Relaxed structures from a DFT study of an ordered alloy with Sn on 1 of 2 Ge sites in Ge (Fd-3m); neutral GeSn cell of symmetry F-43m, in shear on (111) along [11-2]

They can include metastable forms, forms that only their symmetry keeps from distorting, and reference structures, such as a clean host or a free molecule. Many lattices were held, and may come from another functional.

The crystal with its guest (GeSn), relaxed in r2SCAN with the lattice free:
{"group": "F-43m", "cell": {"a": 6.133}, "sites": [["Ge", "4c", 0.25, 0.25, 0.25], ["Sn", "4b", 0, 0, 0.5]]}

The crystal with its guest (GeSn), relaxed in r2SCAN with its shear strain held at 1.4% and its other strains free:
{"group": "Cm", "cell": {"a": 7.477, "b": 4.344, "c": 4.363, "beta": 125.54}, "sites": [["Ge", "2a", 0.2503, 0.5, 0.2506], ["Sn", "2a", 0.4997, 0.5, 0.9994]]}

The crystal with its guest (GeSn), relaxed in r2SCAN with its shear strain held at 3.5% and its other strains free:
{"group": "Cm", "cell": {"a": 7.432, "b": 4.355, "c": 4.403, "beta": 125.99}, "sites": [["Ge", "2a", 0.2508, 0.5, 0.2514], ["Sn", "2a", 0.4992, 0.5, 0.9986]]}

The crystal with its guest (GeSn), relaxed in r2SCAN with its shear strain held at 7% and its other strains free:
{"group": "Cm", "cell": {"a": 7.361, "b": 4.375, "c": 4.472, "beta": 126.8}, "sites": [["Ge", "2a", 0.2517, 0.5, 0.2527], ["Sn", "2a", 0.4983, 0.5, 0.9973]]}

The crystal with its guest (GeSn), relaxed in r2SCAN with its shear strain held at 10.5% and its other strains free:
{"group": "Cm", "cell": {"a": 7.301, "b": 4.393, "c": 4.542, "beta": 127.73}, "sites": [["Ge", "2a", 0.2528, 0.5, 0.254], ["Sn", "2a", 0.4972, 0.5, 0.996]]}

The crystal with its guest (GeSn), relaxed in r2SCAN with its shear strain held at 14% and its other strains free:
{"group": "Cm", "cell": {"a": 7.249, "b": 4.413, "c": 4.613, "beta": 128.74}, "sites": [["Ge", "2a", 0.254, 0.5, 0.2552], ["Sn", "2a", 0.496, 0.5, 0.9948]]}

The crystal with its guest (GeSn), relaxed in r2SCAN with its shear strain held at 17.5% and its other strains free:
{"group": "Cm", "cell": {"a": 7.201, "b": 4.433, "c": 4.682, "beta": 129.8}, "sites": [["Ge", "2a", 0.2553, 0.5, 0.2564], ["Sn", "2a", 0.4947, 0.5, 0.9936]]}

The crystal with its guest (GeSn), relaxed in r2SCAN with its shear strain held at 21% and its other strains free:
{"group": "Cm", "cell": {"a": 7.156, "b": 4.452, "c": 4.749, "beta": 130.92}, "sites": [["Ge", "2a", 0.2568, 0.5, 0.2578], ["Sn", "2a", 0.4932, 0.5, 0.9922]]}

The crystal with its guest (GeSn), relaxed in r2SCAN with its shear strain held at 28% and its other strains free:
{"group": "Cm", "cell": {"a": 7.088, "b": 4.481, "c": 4.885, "beta": 133.23}, "sites": [["Ge", "2a", 0.2613, 0.5, 0.2618], ["Sn", "2a", 0.4887, 0.5, 0.9882]]}

The crystal with its guest (GeSn), relaxed in r2SCAN with its shear strain held at 31.5% and its other strains free:
{"group": "Cm", "cell": {"a": 7.073, "b": 4.481, "c": 4.959, "beta": 134.42}, "sites": [["Ge", "2a", 0.2645, 0.5, 0.2647], ["Sn", "2a", 0.4855, 0.5, 0.9853]]}

The crystal with its guest (GeSn), relaxed in r2SCAN with its shear strain held at 24.5% and its other strains free:
{"group": "Cm", "cell": {"a": 7.116, "b": 4.47, "c": 4.816, "beta": 132.05}, "sites": [["Ge", "2a", 0.2588, 0.5, 0.2597], ["Sn", "2a", 0.4912, 0.5, 0.9903]]}

The crystal with its guest (GeSn), relaxed in PBEsol with the lattice free:
{"group": "F-43m", "cell": {"a": 6.115}, "sites": [["Ge", "4d", 0.25, 0.25, 0.75], ["Sn", "4a", 0, 0, 0]]}

The crystal with its guest (GeSn), relaxed in PBEsol with its shear strain held at 1.4% and its other strains free:
{"group": "Cm", "cell": {"a": 7.456, "b": 4.331, "c": 4.35, "beta": 125.52}, "sites": [["Ge", "2a", 0.2504, 0.5, 0.2508], ["Sn", "2a", 0.4996, 0.5, 0.9992]]}

The crystal with its guest (GeSn), relaxed in PBEsol with its shear strain held at 3.5% and its other strains free:
{"group": "Cm", "cell": {"a": 7.41, "b": 4.342, "c": 4.391, "beta": 125.97}, "sites": [["Ge", "2a", 0.2509, 0.5, 0.2516], ["Sn", "2a", 0.4991, 0.5, 0.9984]]}

The crystal with its guest (GeSn), relaxed in PBEsol with its shear strain held at 7% and its other strains free:
{"group": "Cm", "cell": {"a": 7.339, "b": 4.361, "c": 4.459, "beta": 126.78}, "sites": [["Ge", "2a", 0.2519, 0.5, 0.2532], ["Sn", "2a", 0.4981, 0.5, 0.9968]]}

The crystal with its guest (GeSn), relaxed in PBEsol with its shear strain held at 10.5% and its other strains free:
{"group": "Cm", "cell": {"a": 7.276, "b": 4.382, "c": 4.527, "beta": 127.71}, "sites": [["Ge", "2a", 0.253, 0.5, 0.2543], ["Sn", "2a", 0.497, 0.5, 0.9957]]}

The crystal with its guest (GeSn), relaxed in PBEsol with its shear strain held at 14% and its other strains free:
{"group": "Cm", "cell": {"a": 7.219, "b": 4.404, "c": 4.594, "beta": 128.74}, "sites": [["Ge", "2a", 0.2541, 0.5, 0.2555], ["Sn", "2a", 0.4959, 0.5, 0.9945]]}

The crystal with its guest (GeSn), relaxed in PBEsol with its shear strain held at 17.5% and its other strains free:
{"group": "Cm", "cell": {"a": 7.169, "b": 4.422, "c": 4.661, "beta": 129.82}, "sites": [["Ge", "2a", 0.2557, 0.5, 0.2569], ["Sn", "2a", 0.4943, 0.5, 0.9931]]}

The crystal with its guest (GeSn), relaxed in PBEsol with its shear strain held at 24.5% and its other strains free:
{"group": "Cm", "cell": {"a": 7.09, "b": 4.449, "c": 4.796, "beta": 132.13}, "sites": [["Ge", "2a", 0.2601, 0.5, 0.2608], ["Sn", "2a", 0.4899, 0.5, 0.9892]]}

The crystal with its guest (GeSn), relaxed in PBEsol with its shear strain held at 28% and its other strains free:
{"group": "Cm", "cell": {"a": 7.067, "b": 4.45, "c": 4.868, "beta": 133.29}, "sites": [["Ge", "2a", 0.2634, 0.5, 0.2638], ["Sn", "2a", 0.4866, 0.5, 0.9862]]}

The crystal with its guest (GeSn), relaxed in PBEsol with its shear strain held at 21% and its other strains free:
{"group": "Cm", "cell": {"a": 7.125, "b": 4.438, "c": 4.728, "beta": 130.96}, "sites": [["Ge", "2a", 0.2576, 0.5, 0.2586], ["Sn", "2a", 0.4924, 0.5, 0.9914]]}

The crystal with its guest (GeSn), relaxed in RPBE with the lattice free:
{"group": "F-43m", "cell": {"a": 6.282}, "sites": [["Ge", "4c", 0.25, 0.25, 0.25], ["Sn", "4b", 0, 0, 0.5]]}

The crystal with its guest (GeSn), relaxed in RPBE with its shear strain held at 1.4% and its other strains free:
{"group": "Cm", "cell": {"a": 7.659, "b": 4.448, "c": 4.469, "beta": 125.51}, "sites": [["Ge", "2a", 0.2504, 0.5, 0.2507], ["Sn", "2a", 0.4996, 0.5, 0.9993]]}

The crystal with its guest (GeSn), relaxed in RPBE with its shear strain held at 3.5% and its other strains free:
{"group": "Cm", "cell": {"a": 7.611, "b": 4.46, "c": 4.51, "beta": 125.95}, "sites": [["Ge", "2a", 0.2508, 0.5, 0.2515], ["Sn", "2a", 0.4992, 0.5, 0.9985]]}

The crystal with its guest (GeSn), relaxed in RPBE with its shear strain held at 7% and its other strains free:
{"group": "Cm", "cell": {"a": 7.538, "b": 4.478, "c": 4.581, "beta": 126.75}, "sites": [["Ge", "2a", 0.2518, 0.5, 0.253], ["Sn", "2a", 0.4982, 0.5, 0.997]]}

The crystal with its guest (GeSn), relaxed in RPBE with its shear strain held at 10.5% and its other strains free:
{"group": "Cm", "cell": {"a": 7.474, "b": 4.5, "c": 4.652, "beta": 127.66}, "sites": [["Ge", "2a", 0.2527, 0.5, 0.254], ["Sn", "2a", 0.4973, 0.5, 0.996]]}

The crystal with its guest (GeSn), relaxed in RPBE with its shear strain held at 14% and its other strains free:
{"group": "Cm", "cell": {"a": 7.417, "b": 4.524, "c": 4.722, "beta": 128.67}, "sites": [["Ge", "2a", 0.2536, 0.5, 0.2549], ["Sn", "2a", 0.4964, 0.5, 0.9951]]}

The crystal with its guest (GeSn), relaxed in RPBE with its shear strain held at 17.5% and its other strains free:
{"group": "Cm", "cell": {"a": 7.366, "b": 4.547, "c": 4.793, "beta": 129.72}, "sites": [["Ge", "2a", 0.2547, 0.5, 0.2561], ["Sn", "2a", 0.4953, 0.5, 0.9939]]}

The crystal with its guest (GeSn), relaxed in RPBE with its shear strain held at 21% and its other strains free:
{"group": "Cm", "cell": {"a": 7.326, "b": 4.565, "c": 4.864, "beta": 130.85}, "sites": [["Ge", "2a", 0.2563, 0.5, 0.2575], ["Sn", "2a", 0.4937, 0.5, 0.9925]]}

The crystal with its guest (GeSn), relaxed in RPBE with its shear strain held at 28% and its other strains free:
{"group": "Cm", "cell": {"a": 7.269, "b": 4.584, "c": 5.009, "beta": 133.21}, "sites": [["Ge", "2a", 0.2612, 0.5, 0.2617], ["Sn", "2a", 0.4888, 0.5, 0.9883]]}

The crystal with its guest (GeSn), relaxed in RPBE with its shear strain held at 31.5% and its other strains free:
{"group": "Cm", "cell": {"a": 7.243, "b": 4.59, "c": 5.079, "beta": 134.42}, "sites": [["Ge", "2a", 0.2641, 0.5, 0.2643], ["Sn", "2a", 0.4859, 0.5, 0.9857]]}

The crystal with its guest (GeSn), relaxed in RPBE with its shear strain held at 24.5% and its other strains free:
{"group": "Cm", "cell": {"a": 7.295, "b": 4.577, "c": 4.937, "beta": 132.01}, "sites": [["Ge", "2a", 0.2586, 0.5, 0.2595], ["Sn", "2a", 0.4914, 0.5, 0.9905]]}
